Relaxed surfaces of LaPt4Ga (Cmmm)

Miller indices refer to the conventional cell with roughly a = 5.5 Å, b = 9.0 Å, c = 4.3 Å. A slab's termination, or an adsorbate's site, needn't be the most stable one. Unless it was free, the lattice is the bulk crystal's, which may come from another functional.

A (001) slab (2 Ga, 2 La and 8 Pt atoms), relaxed in RPBE with the first 6 atoms held:
12
Lattice="5.3403 0 0 -2.3189 4.8105 0 0 0 22.3523" pbc="T T F"
Pt 2.67 0 10.057
Pt -1.159 2.405 10.057
Ga 1.511 2.405 10.057
La 0 0 12.295
Pt 2.759 1.621 12.295
Pt 0.262 3.189 12.295
Pt 2.703 1.656 7.823
Pt 0.318 3.154 7.823
La 0 0 7.953
Pt 2.67 0 14.465
Pt -1.159 2.405 14.465
Ga 1.511 2.405 14.623

A (001) slab (2 Ga, 2 La and 8 Pt atoms), relaxed in RPBE with the first 6 atoms held:
12
Lattice="5.3403 0 0 -2.3189 4.8105 0 0 0 22.3523" pbc="T T F"
Pt 2.703 1.656 6.573
Pt 0.318 3.154 6.573
La 0 0 6.703
Pt 2.67 0 8.807
Pt -1.159 2.405 8.807
Ga 1.511 2.405 8.807
Pt 2.763 1.619 11.023
Pt 0.258 3.192 11.023
La 0 0 11.211
Pt 2.67 0 13.214
Pt -1.159 2.405 13.214
Ga 1.511 2.405 13.372

A (001) slab (2 Ga, 2 La and 8 Pt atoms), relaxed in RPBE with the first 6 atoms held:
12
Lattice="5.3403 0 0 -2.3189 4.8105 0 0 0 22.3523" pbc="T T F"
Ga 1.511 2.405 6.479
Pt 2.67 0 6.638
Pt -1.159 2.405 6.638
La 0 0 8.807
Pt 2.759 1.621 8.807
Pt 0.262 3.189 8.807
Ga 1.511 2.405 11.003
Pt 2.67 0 11.058
Pt -1.159 2.405 11.058
La 0 0 13.153
Pt 2.695 1.661 13.273
Pt 0.326 3.149 13.273

A (001) slab with CH3 added as an adsorbate (1 C, 2 Ga, 3 H, 2 La and 8 Pt atoms), relaxed in RPBE with the first 6 atoms held:
16
Lattice="5.3403 0 0 -2.3189 4.8105 0 0 0 22.3523" pbc="T T F"
Ga 1.511 2.405 6.479
Pt 2.67 0 6.638
Pt -1.159 2.405 6.638
La 0 0 8.807
Pt 2.759 1.621 8.807
Pt 0.262 3.189 8.807
Ga 1.437 2.44 10.974
Pt 2.488 0.09 11.051
Pt 4.037 2.487 11.131
La 0.044 0.018 13.108
Pt 0.474 3.231 13.189
Pt 2.671 1.474 13.549
C 2.653 1.586 15.637
H 3.598 2.032 15.988
H 1.829 2.207 16.022
H 2.563 0.584 16.085

A (001) slab with CH3 added as an adsorbate (1 C, 2 Ga, 3 H, 2 La and 8 Pt atoms), relaxed in RPBE with the first 6 atoms held:
16
Lattice="5.3403 0 0 -2.3189 4.8105 0 0 0 22.3523" pbc="T T F"
Pt 2.703 1.656 6.573
Pt 0.318 3.154 6.573
La 0 0 6.703
Pt 2.67 0 8.807
Pt -1.159 2.405 8.807
Ga 1.511 2.405 8.807
Pt 2.824 1.715 11.039
Pt 0.169 3.121 11.053
La 5.328 0.01 11.171
Pt 2.577 0.046 13.157
Ga 1.455 2.436 13.27
Pt 4.094 2.497 13.437
C 4.059 2.583 15.548
H 4.112 1.55 15.923
H 3.131 3.051 15.898
H -0.429 3.158 15.927

A (001) slab (2 Ga, 2 La and 8 Pt atoms), relaxed in RPBE with the first 6 atoms held:
12
Lattice="5.3403 0 0 -2.3189 4.8105 0 0 0 22.3523" pbc="T T F"
Ga 1.511 2.405 6.479
Pt 2.67 0 6.638
Pt -1.159 2.405 6.638
La 0 0 8.807
Pt 2.759 1.621 8.807
Pt 0.262 3.189 8.807
Pt 2.667 0.001 11.035
Ga 1.509 2.406 11
Pt 4.178 2.408 11.081
La 0 0.001 13.153
Pt 2.636 1.587 13.274
Pt 0.386 3.222 13.273
